Relaxed surfaces of C21Ti28Si2Au12 (P-1)

Miller indices refer to the conventional cell with roughly a = 8.2 Å, b = 8.2 Å, c = 13.8 Å, alpha = 90.0°, beta = 90.0°, gamma = 120.0°. A slab's termination, or an adsorbate's site, needn't be the most stable one. Unless it was free, the lattice is the bulk crystal's, which may come from another functional.

A (001) slab (12 Au, 21 C, 2 Si and 28 Ti atoms), relaxed in r2SCAN:
63
Lattice="8.1653 0 0 4.0825 7.0878 0 0 0 26.2483" pbc="T T F"
Si 5.09 2.454 7.35
Au 1.667 0.219 7.422
Au 7.016 0.893 7.351
Au 6.564 4.435 7.357
Au 3.546 5.066 7.432
Au 8.589 6.466 7.397
Au 9.307 3.225 7.451
Ti 2.362 1.891 9.51
Ti 7.573 2.891 9.517
Ti 9.93 4.931 9.516
Ti 5.272 0.915 9.558
Ti 4.704 3.873 9.561
Ti 7.015 5.948 9.563
Ti 4.099 6.933 9.556
C 3.519 0.55 10.572
C 8.778 1.556 10.552
C 5.864 2.56 10.636
C 2.927 3.575 10.56
C 8.183 4.578 10.561
C 5.272 5.597 10.578
C 10.517 6.605 10.573
Ti 1.772 0.205 11.937
Ti 7.02 1.215 11.937
Ti 4.103 2.224 11.944
Ti 9.354 3.236 11.923
Ti 6.439 4.245 11.934
Ti 3.52 5.257 11.932
Ti 8.774 6.276 11.931
C 5.271 0.87 13.129
C 2.355 1.889 13.129
C 7.61 2.898 13.122
C 4.682 3.914 13.127
C 9.938 4.922 13.12
C 7.021 5.941 13.119
C 4.105 6.95 13.124
Ti 3.519 0.535 14.318
Ti 8.773 1.554 14.316
Ti 5.853 2.567 14.314
Ti 2.939 3.576 14.326
Ti 8.189 4.587 14.304
Ti 5.272 5.596 14.312
Ti 10.521 6.606 14.311
C 6.429 4.252 15.612
C 1.775 0.206 15.675
C 7.02 1.215 15.67
C 4.11 2.233 15.687
C 9.365 3.237 15.688
C 3.515 5.255 15.697
C 8.774 6.261 15.676
Ti 5.277 0.863 16.686
Ti 2.363 1.88 16.733
Ti 7.589 2.938 16.687
Ti 4.719 3.921 16.732
Ti 9.93 4.921 16.739
Ti 7.021 5.896 16.69
Ti 4.111 6.967 16.692
Au 8.747 1.745 18.817
Au 2.985 3.586 18.797
Au 10.626 6.592 18.827
Au 3.704 0.345 18.851
Au 5.729 2.376 18.892
Si 7.203 4.357 18.899
Au 5.276 5.918 18.898

A (001) slab with H added as an adsorbate (12 Au, 21 C, 1 H, 2 Si and 28 Ti atoms), relaxed in r2SCAN with the first 42 atoms held:
64
Lattice="8.1653 0 0 4.0825 7.0878 0 0 0 26.2483" pbc="T T F"
Au 7.016 0.893 6.101
Si 5.09 2.454 6.1
Au 6.564 4.435 6.107
Au 8.589 6.466 6.147
Au 1.667 0.219 6.172
Au 9.307 3.225 6.201
Au 3.546 5.066 6.182
Ti 5.272 0.915 8.308
Ti 2.362 1.891 8.26
Ti 7.573 2.891 8.267
Ti 4.704 3.873 8.311
Ti 9.93 4.931 8.266
Ti 7.015 5.948 8.313
Ti 4.099 6.933 8.306
C 3.519 0.55 9.322
C 8.778 1.556 9.302
C 2.927 3.575 9.31
C 8.183 4.578 9.311
C 5.272 5.597 9.328
C 10.517 6.605 9.323
C 5.864 2.56 9.386
Ti 1.772 0.205 10.687
Ti 7.02 1.215 10.687
Ti 4.103 2.224 10.694
Ti 9.354 3.236 10.673
Ti 6.439 4.245 10.684
Ti 3.52 5.257 10.682
Ti 8.774 6.276 10.681
C 5.271 0.87 11.879
C 2.355 1.889 11.879
C 7.61 2.898 11.872
C 4.682 3.914 11.877
C 9.938 4.922 11.87
C 7.021 5.941 11.869
C 4.105 6.95 11.874
Ti 3.519 0.535 13.068
Ti 8.773 1.554 13.066
Ti 5.853 2.567 13.064
Ti 2.939 3.576 13.076
Ti 8.189 4.587 13.054
Ti 5.272 5.596 13.062
Ti 10.521 6.606 13.061
C 1.771 0.211 14.423
C 7.021 1.207 14.416
C 4.114 2.23 14.433
C 9.361 3.241 14.428
C 6.432 4.252 14.405
C 3.515 5.255 14.441
C 8.771 6.263 14.42
Ti 5.278 0.851 15.432
Ti 7.605 2.916 15.441
Ti 7.021 5.927 15.445
Ti 4.101 6.963 15.434
Ti 2.362 1.889 15.469
Ti 4.697 3.915 15.48
Ti 9.923 4.92 15.49
Au 8.798 1.64 17.547
Au 2.981 3.581 17.541
Au 3.683 0.479 17.566
Au 5.782 2.429 17.634
Si 7.366 4.402 17.584
Au 5.27 5.835 17.64
Au 10.629 6.599 17.565
H 7.8 4.479 19.015

A (001) slab with H added as an adsorbate (12 Au, 21 C, 1 H, 2 Si and 28 Ti atoms), relaxed in r2SCAN with the first 42 atoms held:
64
Lattice="8.1653 0 0 4.0825 7.0878 0 0 0 26.2483" pbc="T T F"
Au 7.016 0.893 6.101
Si 5.09 2.454 6.1
Au 6.564 4.435 6.107
Au 8.589 6.466 6.147
Au 1.667 0.219 6.172
Au 9.307 3.225 6.201
Au 3.546 5.066 6.182
Ti 5.272 0.915 8.308
Ti 2.362 1.891 8.26
Ti 7.573 2.891 8.267
Ti 4.704 3.873 8.311
Ti 9.93 4.931 8.266
Ti 7.015 5.948 8.313
Ti 4.099 6.933 8.306
C 3.519 0.55 9.322
C 8.778 1.556 9.302
C 2.927 3.575 9.31
C 8.183 4.578 9.311
C 5.272 5.597 9.328
C 10.517 6.605 9.323
C 5.864 2.56 9.386
Ti 1.772 0.205 10.687
Ti 7.02 1.215 10.687
Ti 4.103 2.224 10.694
Ti 9.354 3.236 10.673
Ti 6.439 4.245 10.684
Ti 3.52 5.257 10.682
Ti 8.774 6.276 10.681
C 5.271 0.87 11.879
C 2.355 1.889 11.879
C 7.61 2.898 11.872
C 4.682 3.914 11.877
C 9.938 4.922 11.87
C 7.021 5.941 11.869
C 4.105 6.95 11.874
Ti 3.519 0.535 13.068
Ti 8.773 1.554 13.066
Ti 5.853 2.567 13.064
Ti 2.939 3.576 13.076
Ti 8.189 4.587 13.054
Ti 5.272 5.596 13.062
Ti 10.521 6.606 13.061
C 1.755 0.218 14.419
C 7.016 1.214 14.435
C 4.108 2.228 14.43
C 9.359 3.231 14.364
C 6.458 4.248 14.426
C 3.51 5.247 14.444
C 8.78 6.271 14.421
Ti 4.728 3.913 15.436
Ti 7.03 6.002 15.44
Ti 4.083 6.939 15.43
Ti 5.228 0.867 15.498
Ti 2.358 1.886 15.499
Ti 7.652 2.905 15.453
Ti 9.909 4.867 15.472
H 3.492 0.555 16.344
Au 6.006 2.619 17.598
Au 5.261 5.639 17.63
Au 10.365 6.48 17.596
Au 8.379 1.107 17.742
Si 9.318 3.224 17.742
Au 3.454 3.474 17.73
Au 7.928 5.102 17.742

A (001) slab with Cl added as an adsorbate (12 Au, 21 C, 1 Cl, 2 Si and 28 Ti atoms), relaxed in r2SCAN with the first 42 atoms held:
64
Lattice="8.1653 0 0 4.0825 7.0878 0 0 0 26.2483" pbc="T T F"
Au 7.016 0.893 6.101
Si 5.09 2.454 6.1
Au 6.564 4.435 6.107
Au 8.589 6.466 6.147
Au 1.667 0.219 6.172
Au 9.307 3.225 6.201
Au 3.546 5.066 6.182
Ti 5.272 0.915 8.308
Ti 2.362 1.891 8.26
Ti 7.573 2.891 8.267
Ti 4.704 3.873 8.311
Ti 9.93 4.931 8.266
Ti 7.015 5.948 8.313
Ti 4.099 6.933 8.306
C 3.519 0.55 9.322
C 8.778 1.556 9.302
C 2.927 3.575 9.31
C 8.183 4.578 9.311
C 5.272 5.597 9.328
C 10.517 6.605 9.323
C 5.864 2.56 9.386
Ti 1.772 0.205 10.687
Ti 7.02 1.215 10.687
Ti 4.103 2.224 10.694
Ti 9.354 3.236 10.673
Ti 6.439 4.245 10.684
Ti 3.52 5.257 10.682
Ti 8.774 6.276 10.681
C 5.271 0.87 11.879
C 2.355 1.889 11.879
C 7.61 2.898 11.872
C 4.682 3.914 11.877
C 9.938 4.922 11.87
C 7.021 5.941 11.869
C 4.105 6.95 11.874
Ti 3.519 0.535 13.068
Ti 8.773 1.554 13.066
Ti 5.853 2.567 13.064
Ti 2.939 3.576 13.076
Ti 8.189 4.587 13.054
Ti 5.272 5.596 13.062
Ti 10.521 6.606 13.061
C 1.77 0.21 14.424
C 7.021 1.208 14.415
C 4.115 2.231 14.434
C 9.362 3.24 14.426
C 6.431 4.251 14.412
C 3.512 5.255 14.439
C 8.771 6.264 14.419
Ti 5.279 0.85 15.431
Ti 7.608 2.913 15.438
Ti 7.023 5.931 15.446
Ti 4.1 6.961 15.435
Ti 2.362 1.89 15.47
Ti 4.688 3.914 15.481
Ti 9.921 4.92 15.489
Au 8.806 1.621 17.545
Au 2.98 3.586 17.547
Au 3.682 0.508 17.567
Au 5.779 2.426 17.64
Si 7.33 4.391 17.564
Au 5.273 5.842 17.645
Au 10.629 6.594 17.563
Cl 7.99 4.524 19.568

A (001) slab with Cl added as an adsorbate (12 Au, 21 C, 1 Cl, 2 Si and 28 Ti atoms), relaxed in r2SCAN with the first 42 atoms held:
64
Lattice="8.1653 0 0 4.0825 7.0878 0 0 0 26.2483" pbc="T T F"
Au 7.016 0.893 6.101
Si 5.09 2.454 6.1
Au 6.564 4.435 6.107
Au 8.589 6.466 6.147
Au 1.667 0.219 6.172
Au 9.307 3.225 6.201
Au 3.546 5.066 6.182
Ti 5.272 0.915 8.308
Ti 2.362 1.891 8.26
Ti 7.573 2.891 8.267
Ti 4.704 3.873 8.311
Ti 9.93 4.931 8.266
Ti 7.015 5.948 8.313
Ti 4.099 6.933 8.306
C 3.519 0.55 9.322
C 8.778 1.556 9.302
C 2.927 3.575 9.31
C 8.183 4.578 9.311
C 5.272 5.597 9.328
C 10.517 6.605 9.323
C 5.864 2.56 9.386
Ti 1.772 0.205 10.687
Ti 7.02 1.215 10.687
Ti 4.103 2.224 10.694
Ti 9.354 3.236 10.673
Ti 6.439 4.245 10.684
Ti 3.52 5.257 10.682
Ti 8.774 6.276 10.681
C 5.271 0.87 11.879
C 2.355 1.889 11.879
C 7.61 2.898 11.872
C 4.682 3.914 11.877
C 9.938 4.922 11.87
C 7.021 5.941 11.869
C 4.105 6.95 11.874
Ti 3.519 0.535 13.068
Ti 8.773 1.554 13.066
Ti 5.853 2.567 13.064
Ti 2.939 3.576 13.076
Ti 8.189 4.587 13.054
Ti 5.272 5.596 13.062
Ti 10.521 6.606 13.061
C 1.771 0.209 14.414
C 7.021 1.213 14.414
C 4.112 2.229 14.429
C 9.363 3.239 14.439
C 6.427 4.248 14.381
C 3.514 5.256 14.437
C 8.781 6.268 14.416
Ti 5.279 0.865 15.445
Ti 7.037 5.928 15.435
Ti 4.111 6.967 15.439
Ti 2.362 1.879 15.466
Ti 7.573 2.932 15.468
Ti 4.704 3.916 15.472
Ti 9.935 4.903 15.504
Au 2.942 3.551 17.547
Au 3.705 0.212 17.612
Au 8.803 1.662 17.551
Au 5.868 2.508 17.647
Si 7.396 4.515 17.645
Au 5.206 5.758 17.621
Au 10.628 6.61 17.572
Cl 4.138 2.006 19.601

A (001) slab with Cl added as an adsorbate (12 Au, 21 C, 1 Cl, 2 Si and 28 Ti atoms), relaxed in r2SCAN with the first 42 atoms held:
64
Lattice="8.1653 0 0 4.0825 7.0878 0 0 0 26.2483" pbc="T T F"
Au 7.016 0.893 6.101
Si 5.09 2.454 6.1
Au 6.564 4.435 6.107
Au 8.589 6.466 6.147
Au 1.667 0.219 6.172
Au 9.307 3.225 6.201
Au 3.546 5.066 6.182
Ti 5.272 0.915 8.308
Ti 2.362 1.891 8.26
Ti 7.573 2.891 8.267
Ti 4.704 3.873 8.311
Ti 9.93 4.931 8.266
Ti 7.015 5.948 8.313
Ti 4.099 6.933 8.306
C 3.519 0.55 9.322
C 8.778 1.556 9.302
C 2.927 3.575 9.31
C 8.183 4.578 9.311
C 5.272 5.597 9.328
C 10.517 6.605 9.323
C 5.864 2.56 9.386
Ti 1.772 0.205 10.687
Ti 7.02 1.215 10.687
Ti 4.103 2.224 10.694
Ti 9.354 3.236 10.673
Ti 6.439 4.245 10.684
Ti 3.52 5.257 10.682
Ti 8.774 6.276 10.681
C 5.271 0.87 11.879
C 2.355 1.889 11.879
C 7.61 2.898 11.872
C 4.682 3.914 11.877
C 9.938 4.922 11.87
C 7.021 5.941 11.869
C 4.105 6.95 11.874
Ti 3.519 0.535 13.068
Ti 8.773 1.554 13.066
Ti 5.853 2.567 13.064
Ti 2.939 3.576 13.076
Ti 8.189 4.587 13.054
Ti 5.272 5.596 13.062
Ti 10.521 6.606 13.061
C 1.774 0.206 14.42
C 7.023 1.203 14.415
C 4.111 2.236 14.436
C 9.363 3.242 14.423
C 6.43 4.253 14.374
C 3.517 5.259 14.442
C 8.772 6.26 14.425
Ti 5.281 0.849 15.441
Ti 7.609 2.923 15.431
Ti 4.117 6.963 15.449
Ti 2.348 1.892 15.478
Ti 4.719 3.918 15.481
Ti 9.931 4.938 15.486
Ti 7.008 5.901 15.456
Au 2.993 3.597 17.547
Au 3.619 0.495 17.583
Au 8.731 1.751 17.569
Au 5.746 2.4 17.624
Si 7.276 4.335 17.634
Au 10.589 6.573 17.554
Au 5.356 5.877 17.712
Cl 12.183 7.016 19.695

A (001) slab (12 Au, 21 C, 2 Si and 28 Ti atoms), relaxed in HSE06+D4 with the first 42 atoms held:
63
Lattice="8.1653 0 0 4.0825 7.0878 0 0 0 26.2483" pbc="T T F"
Au 7.016 0.893 6.101
Si 5.09 2.454 6.1
Au 6.564 4.435 6.107
Au 8.589 6.466 6.147
Au 1.667 0.219 6.172
Au 9.307 3.225 6.201
Au 3.546 5.066 6.182
Ti 5.272 0.915 8.308
Ti 2.362 1.891 8.26
Ti 7.573 2.891 8.267
Ti 4.704 3.873 8.311
Ti 9.93 4.931 8.266
Ti 7.015 5.948 8.313
Ti 4.099 6.933 8.306
C 3.519 0.55 9.322
C 8.778 1.556 9.302
C 2.927 3.575 9.31
C 8.183 4.578 9.311
C 5.272 5.597 9.328
C 10.517 6.605 9.323
C 5.864 2.56 9.386
Ti 1.772 0.205 10.687
Ti 7.02 1.215 10.687
Ti 4.103 2.224 10.694
Ti 9.354 3.236 10.673
Ti 6.439 4.245 10.684
Ti 3.52 5.257 10.682
Ti 8.774 6.276 10.681
C 5.271 0.87 11.879
C 2.355 1.889 11.879
C 7.61 2.898 11.872
C 4.682 3.914 11.877
C 9.938 4.922 11.87
C 7.021 5.941 11.869
C 4.105 6.95 11.874
Ti 3.519 0.535 13.068
Ti 8.773 1.554 13.066
Ti 5.853 2.567 13.064
Ti 2.939 3.576 13.076
Ti 8.189 4.587 13.054
Ti 5.272 5.596 13.062
Ti 10.521 6.606 13.061
C 6.43 4.255 14.341
C 1.774 0.211 14.399
C 7.023 1.21 14.395
C 4.11 2.232 14.411
C 9.366 3.236 14.414
C 3.516 5.254 14.421
C 8.776 6.26 14.405
Ti 5.281 0.864 15.394
Ti 2.364 1.879 15.441
Ti 7.588 2.939 15.388
Ti 4.716 3.921 15.439
Ti 9.927 4.921 15.45
Ti 7.022 5.899 15.402
Ti 4.108 6.963 15.402
Au 3.678 0.417 17.541
Au 8.729 1.758 17.527
Au 2.995 3.588 17.505
Au 10.625 6.583 17.513
Au 5.75 2.405 17.58
Si 7.285 4.357 17.566
Au 5.318 5.905 17.58

A (001) slab with H added as an adsorbate (12 Au, 21 C, 1 H, 2 Si and 28 Ti atoms), relaxed in HSE06+D4 with the first 42 atoms held:
64
Lattice="8.1653 0 0 4.0825 7.0878 0 0 0 26.2483" pbc="T T F"
Au 7.016 0.893 6.101
Si 5.09 2.454 6.1
Au 6.564 4.435 6.107
Au 8.589 6.466 6.147
Au 1.667 0.219 6.172
Au 9.307 3.225 6.201
Au 3.546 5.066 6.182
Ti 5.272 0.915 8.308
Ti 2.362 1.891 8.26
Ti 7.573 2.891 8.267
Ti 4.704 3.873 8.311
Ti 9.93 4.931 8.266
Ti 7.015 5.948 8.313
Ti 4.099 6.933 8.306
C 3.519 0.55 9.322
C 8.778 1.556 9.302
C 2.927 3.575 9.31
C 8.183 4.578 9.311
C 5.272 5.597 9.328
C 10.517 6.605 9.323
C 5.864 2.56 9.386
Ti 1.772 0.205 10.687
Ti 7.02 1.215 10.687
Ti 4.103 2.224 10.694
Ti 9.354 3.236 10.673
Ti 6.439 4.245 10.684
Ti 3.52 5.257 10.682
Ti 8.774 6.276 10.681
C 5.271 0.87 11.879
C 2.355 1.889 11.879
C 7.61 2.898 11.872
C 4.682 3.914 11.877
C 9.938 4.922 11.87
C 7.021 5.941 11.869
C 4.105 6.95 11.874
Ti 3.519 0.535 13.068
Ti 8.773 1.554 13.066
Ti 5.853 2.567 13.064
Ti 2.939 3.576 13.076
Ti 8.189 4.587 13.054
Ti 5.272 5.596 13.062
Ti 10.521 6.606 13.061
C 1.768 0.214 14.398
C 7.022 1.206 14.392
C 4.114 2.23 14.406
C 9.362 3.241 14.404
C 6.432 4.254 14.384
C 3.516 5.255 14.416
C 8.772 6.265 14.395
Ti 5.277 0.852 15.39
Ti 2.364 1.887 15.423
Ti 7.605 2.915 15.398
Ti 4.695 3.915 15.439
Ti 7.023 5.931 15.403
Ti 4.098 6.962 15.392
Ti 9.917 4.919 15.453
Au 3.689 0.492 17.513
Au 8.79 1.625 17.505
Au 2.972 3.554 17.496
Si 7.497 4.442 17.485
Au 10.63 6.594 17.515
Au 5.827 2.465 17.559
Au 5.286 5.784 17.561
H 7.896 4.513 18.923

A (001) slab with Cl added as an adsorbate (12 Au, 21 C, 1 Cl, 2 Si and 28 Ti atoms), relaxed in HSE06+D4 with the first 42 atoms held:
64
Lattice="8.1653 0 0 4.0825 7.0878 0 0 0 26.2483" pbc="T T F"
Au 7.016 0.893 6.101
Si 5.09 2.454 6.1
Au 6.564 4.435 6.107
Au 8.589 6.466 6.147
Au 1.667 0.219 6.172
Au 9.307 3.225 6.201
Au 3.546 5.066 6.182
Ti 5.272 0.915 8.308
Ti 2.362 1.891 8.26
Ti 7.573 2.891 8.267
Ti 4.704 3.873 8.311
Ti 9.93 4.931 8.266
Ti 7.015 5.948 8.313
Ti 4.099 6.933 8.306
C 3.519 0.55 9.322
C 8.778 1.556 9.302
C 2.927 3.575 9.31
C 8.183 4.578 9.311
C 5.272 5.597 9.328
C 10.517 6.605 9.323
C 5.864 2.56 9.386
Ti 1.772 0.205 10.687
Ti 7.02 1.215 10.687
Ti 4.103 2.224 10.694
Ti 9.354 3.236 10.673
Ti 6.439 4.245 10.684
Ti 3.52 5.257 10.682
Ti 8.774 6.276 10.681
C 5.271 0.87 11.879
C 2.355 1.889 11.879
C 7.61 2.898 11.872
C 4.682 3.914 11.877
C 9.938 4.922 11.87
C 7.021 5.941 11.869
C 4.105 6.95 11.874
Ti 3.519 0.535 13.068
Ti 8.773 1.554 13.066
Ti 5.853 2.567 13.064
Ti 2.939 3.576 13.076
Ti 8.189 4.587 13.054
Ti 5.272 5.596 13.062
Ti 10.521 6.606 13.061
C 1.767 0.215 14.398
C 7.022 1.205 14.39
C 4.113 2.229 14.411
C 9.362 3.24 14.404
C 6.432 4.254 14.389
C 3.513 5.253 14.415
C 8.775 6.263 14.393
Ti 5.281 0.848 15.389
Ti 2.364 1.888 15.432
Ti 7.605 2.912 15.392
Ti 4.689 3.916 15.443
Ti 7.023 5.934 15.397
Ti 4.097 6.959 15.391
Ti 9.914 4.916 15.454
Au 3.698 0.521 17.517
Au 8.778 1.617 17.503
Au 2.989 3.564 17.499
Si 7.411 4.416 17.457
Au 10.641 6.586 17.515
Au 5.812 2.442 17.568
Au 5.31 5.854 17.569
Cl 8.037 4.559 19.464
